Relaxed crystal structures

Cu6InO8 (Fm-3m), relaxed in r2SCAN+U:
{"group": "Fm-3m", "cell": {"a": 9.171}, "sites": [["Cu", "24d", 0, 0.25, 0.25], ["In", "4a", 0, 0, 0], ["O", "32f", 0.142, 0.142, 0.142]]}

CuRuO3 (Im-3), relaxed in r2SCAN+U:
{"group": "Im-3", "cell": {"a": 7.389}, "sites": [["Cu", "2a", 0, 0, 0], ["Cu", "6b", 0, 0.5, 0.5], ["Ru", "8c", 0.25, 0.25, 0.25], ["O", "24g", 0, 0.3094, 0.1769]]}

CuCrO3 (Im-3), relaxed in r2SCAN+U:
{"group": "Im-3", "cell": {"a": 7.197}, "sites": [["Cu", "2a", 0, 0, 0], ["Cu", "6b", 0, 0.5, 0.5], ["Cr", "8c", 0.25, 0.25, 0.25], ["O", "24g", 0, 0.3107, 0.1757]]}

CuMnO3 (Imm2), relaxed in r2SCAN+U:
{"group": "Imm2", "cell": {"a": 7.159, "b": 7.233, "c": 7.185}, "sites": [["Cu", "2a", 0, 0, 0], ["Cu", "2a", 0, 0, 0.4185], ["Cu", "2b", 0, 0.5, 0.4222], ["Cu", "2b", 0, 0.5, 0.9196], ["Mn", "8e", 0.2468, 0.2429, 0.6725], ["O", "4c", 0.1776, 0, 0.2123], ["O", "4c", 0.1862, 0, 0.6091], ["O", "4d", 0, 0.3057, 0.1047], ["O", "4d", 0, 0.3076, 0.7319], ["O", "8e", 0.2004, 0.3179, 0.4191]]}

CuTiO3 (P1), relaxed in r2SCAN+U:
{"group": "P1", "cell": {"a": 6.408, "b": 6.458, "c": 6.332, "alpha": 109.74, "beta": 108.31, "gamma": 109.76}, "sites": [["Cu", "1a", 0.125, 0.1, 0.055], ["Cu", "1a", -0.0124, 0.4632, 0.456], ["Cu", "1a", 0.4863, -0.0265, 0.4668], ["Cu", "1a", 0.4794, 0.4653, -0.0282], ["Ti", "1a", 0.5202, 0.5025, 0.5018], ["Ti", "1a", 0.505, -0.028, -0.0218], ["Ti", "1a", -0.0079, 0.4868, -0.0342], ["Ti", "1a", -0.0231, -0.031, 0.4647], ["O", "1a", 0.4791, 0.1548, 0.2778], ["O", "1a", 0.2899, 0.4661, 0.1546], ["O", "1a", 0.1556, 0.2522, 0.4141], ["O", "1a", 0.4967, 0.7921, 0.6579], ["O", "1a", 0.6708, 0.4785, 0.7896], ["O", "1a", 0.8036, 0.6558, 0.4714], ["O", "1a", 0.8599, 0.1565, 0.6535], ["O", "1a", 0.6697, 0.8379, 0.1504], ["O", "1a", 0.1666, 0.6543, 0.832], ["O", "1a", 0.1138, 0.7911, 0.2759], ["O", "1a", 0.2636, 0.0887, 0.8058], ["O", "1a", 0.7975, 0.2698, 0.0826]]}

CuMnO3 (P1), relaxed in r2SCAN+U:
{"group": "P1", "cell": {"a": 6.235, "b": 6.255, "c": 6.18, "alpha": 109.65, "beta": 108.72, "gamma": 109.7}, "sites": [["Cu", "1a", 0.125, 0.1, 0.055], ["Cu", "1a", 0.0146, 0.4956, 0.4871], ["Cu", "1a", 0.5154, -0.002, 0.4934], ["Cu", "1a", 0.5135, 0.4959, -0.0048], ["Mn", "1a", 0.5326, 0.513, 0.5098], ["Mn", "1a", 0.5229, -0.0047, -0.0041], ["Mn", "1a", 0.0127, 0.5033, -0.0105], ["Mn", "1a", 0.0085, -0.005, 0.4879], ["O", "1a", 0.5113, 0.1858, 0.3021], ["O", "1a", 0.3139, 0.4846, 0.1776], ["O", "1a", 0.185, 0.2801, 0.4452], ["O", "1a", 0.5163, 0.8088, 0.6835], ["O", "1a", 0.7017, 0.4989, 0.8049], ["O", "1a", 0.8284, 0.6909, 0.5003], ["O", "1a", 0.8941, 0.1835, 0.6866], ["O", "1a", 0.7044, 0.8733, 0.1776], ["O", "1a", 0.1998, 0.6899, 0.8701], ["O", "1a", 0.1351, 0.8148, 0.2963], ["O", "1a", 0.2955, 0.1105, 0.8218], ["O", "1a", 0.8235, 0.3014, 0.107]]}

Cu2Ni3O5 (C2/m), relaxed in r2SCAN+U:
{"group": "C2/m", "cell": {"a": 5.363, "b": 2.858, "c": 12.863, "beta": 106.31}, "sites": [["Ni", "2a", 0, 0, 0], ["Cu", "4i", 0.3831, 0, 0.2013], ["Ni", "4i", 0.7659, 0, 0.4023], ["O", "4i", 0.7486, 0, 0.0941], ["O", "4i", 0.0188, 0, 0.3085], ["O", "2d", 0.5, 0, 0.5]]}

Cu3Ni4O7 (P1), relaxed in r2SCAN+U:
{"group": "P1", "cell": {"a": 5.082, "b": 5.084, "c": 5.361, "alpha": 94.79, "beta": 103.02, "gamma": 101.32}, "sites": [["Cu", "1a", 0, 0, 0], ["Cu", "1a", 0.136, 0.5703, 0.2893], ["Cu", "1a", 0.7134, 0.8606, 0.4349], ["Ni", "1a", 0.2832, 0.1431, 0.5801], ["Ni", "1a", 0.4251, 0.7136, 0.8589], ["Ni", "1a", 0.5714, 0.2883, 0.1462], ["Ni", "1a", 0.8556, 0.429, 0.7189], ["O", "1a", 0.0638, 0.7871, 0.6392], ["O", "1a", 0.2188, 0.3395, 0.9112], ["O", "1a", 0.3561, 0.9247, 0.2203], ["O", "1a", 0.4904, 0.5106, 0.4975], ["O", "1a", 0.6398, 0.0829, 0.8242], ["O", "1a", 0.7994, 0.6351, 0.0514], ["O", "1a", 0.9156, 0.2259, 0.3892]]}

Cu3Co3O8 (C2/m), relaxed in r2SCAN+U:
{"group": "C2/m", "cell": {"a": 9.615, "b": 5.838, "c": 5.936, "beta": 127.93}, "sites": [["Cu", "2a", 0, 0, 0], ["Cu", "4i", 0.3648, 0, 0.1162], ["Co", "2c", 0, 0, 0.5], ["Co", "4f", 0.25, 0.25, 0.5], ["O", "4i", 0.2514, 0, 0.7117], ["O", "4i", 0.2557, 0, 0.2983], ["O", "8j", 0.0008, 0.2153, 0.2595]]}
